Relaxed structures from a DFT study of the aqueous cleavage of the Ge-Ge bond of Ge(OGeH3)3-GeH3 (a cluster model of germanium under its native oxide) by OH⁻; 3 further explicit waters

They can include metastable forms and fragments. Learned potentials proposed many of the starting structures.

The reactants' complex (5 Ge, 19 H and 7 O atoms, charge -1, singlet), relaxed in B3LYP-D4 in a continuum of water:
31
pbc="F F F"
Ge 1.271 -2.273 -1.285
O 0.734 -0.66 -0.624
Ge -0.326 -0.414 0.82
O -1.715 0.538 0.216
Ge -2.965 -0.033 -0.984
O -1.012 -2.032 1.157
Ge -0.43 -3.301 2.32
Ge 0.825 0.703 2.649
O 0.998 3.232 -1.46
O 0.055 1.128 -2.758
O 2.684 1.428 -0.518
O -1.168 3.305 0.049
H 1.871 -3.083 -0.125
H 2.318 -1.897 -2.342
H 0.044 -2.967 -1.896
H -2.314 -1.086 -1.894
H -4.127 -0.623 -0.168
H -3.377 1.234 -1.743
H -0.227 -4.573 1.484
H 0.881 -2.802 2.951
H -1.546 -3.468 3.364
H 0.022 0.434 3.932
H 0.883 2.204 2.343
H 2.232 0.101 2.753
H 1.289 3.991 -1.985
H 0.217 0.451 -2.072
H 0.407 1.971 -2.332
H 2.102 2.165 -0.883
H 2.102 0.643 -0.555
H -1.381 2.351 0.117
H -0.346 3.334 -0.534

The products' complex (5 Ge, 19 H and 7 O atoms, charge -1, singlet), relaxed in B3LYP-D4 in a continuum of water:
31
pbc="F F F"
Ge -1.662 -0.838 2.335
O -1.607 0.336 0.942
Ge -0.81 0.037 -0.638
O 0.4 -1.212 -0.225
Ge 1.364 -2.29 -1.314
O -2.019 -0.723 -1.716
Ge -2.858 -2.319 -1.502
Ge 2.668 0.719 1.526
O -0.194 1.464 -1.364
O 0.438 3.619 -0.042
O -1.626 2.992 1.747
O 1.98 1.078 -2.828
H -2.778 -0.282 3.233
H -1.999 -2.229 1.778
H -0.294 -0.813 3.034
H 0.724 -2.28 -2.712
H 2.799 -1.738 -1.338
H 1.301 -3.68 -0.661
H -3.46 -2.614 -2.885
H -3.944 -2.146 -0.427
H -1.816 -3.371 -1.089
H 2.796 -0.769 1.894
H 1.255 1.219 1.856
H 3.695 1.528 2.343
H 2.958 0.909 0.029
H 0.221 2.762 -0.536
H 1.285 3.447 0.395
H -1.673 2.043 1.491
H -0.893 3.33 1.184
H 2.593 0.611 -2.241
H 1.156 1.208 -2.268

An intermediate (5 Ge, 19 H and 7 O atoms, charge -1, singlet), relaxed in B3LYP-D4 in a continuum of water:
31
pbc="F F F"
Ge -1.664 -2.833 -1.031
O -0.514 -1.656 -0.33
Ge -0.56 0.294 -0.481
O -0.524 2.237 -0.477
Ge -1.168 3.209 0.895
O -0.128 0.352 1.306
Ge -0.705 -0.891 2.493
Ge 0.89 0.176 -2.45
O -2.373 0.218 -0.749
O 2.035 -2.344 0.07
O 2.244 2.621 -0.344
O 2.595 0.217 1.193
H -2.024 -2.435 -2.477
H -2.936 -2.898 -0.16
H -0.939 -4.196 -1.016
H -1.553 4.581 0.298
H -0.078 3.397 1.969
H -2.412 2.528 1.499
H -0.658 -0.129 3.834
H -2.146 -1.311 2.163
H 0.258 -2.087 2.531
H 0.315 -0.903 -3.395
H 2.327 -0.243 -2.089
H 0.956 1.506 -3.231
H -2.711 1.11 -0.92
H 2.422 -2.433 -0.813
H 1.072 -2.124 -0.098
H 2.49 1.797 0.124
H 1.262 2.552 -0.426
H 2.595 -0.663 0.755
H 1.63 0.351 1.358

An intermediate (5 Ge, 19 H and 7 O atoms, charge -1, singlet), relaxed in B3LYP-D4 in a continuum of water:
31
pbc="F F F"
Ge 0.908 2.096 -1.489
O 0.031 0.899 -0.415
Ge 0.669 -0.611 0.265
O 1.381 -1.601 -1.007
Ge 0.762 -1.936 -2.693
O 1.926 -0.269 1.456
Ge 3.721 -0.074 1.147
Ge -3.171 -1.56 -0.941
O -2.41 1.79 0.481
O -1.791 0.486 2.887
O 0.812 1.448 3.404
O -0.626 -1.43 1.156
H -0.213 2.717 -2.329
H 1.924 1.308 -2.326
H 1.583 3.109 -0.551
H 2.045 -2.119 -3.516
H -0.075 -3.221 -2.611
H -0.068 -0.728 -3.147
H 4.302 -1.482 0.958
H 4.221 0.613 2.423
H 3.879 0.798 -0.107
H -4.499 -2.451 -0.974
H -2.98 -1.531 -2.527
H -3.963 -0.162 -0.887
H -1.534 1.49 0.138
H -2.111 1.038 2.137
H -3.042 1.185 0.052
H -0.129 1.186 3.289
H 1.281 0.878 2.759
H -1.419 -1.576 0.544
H -1.415 -0.292 2.422
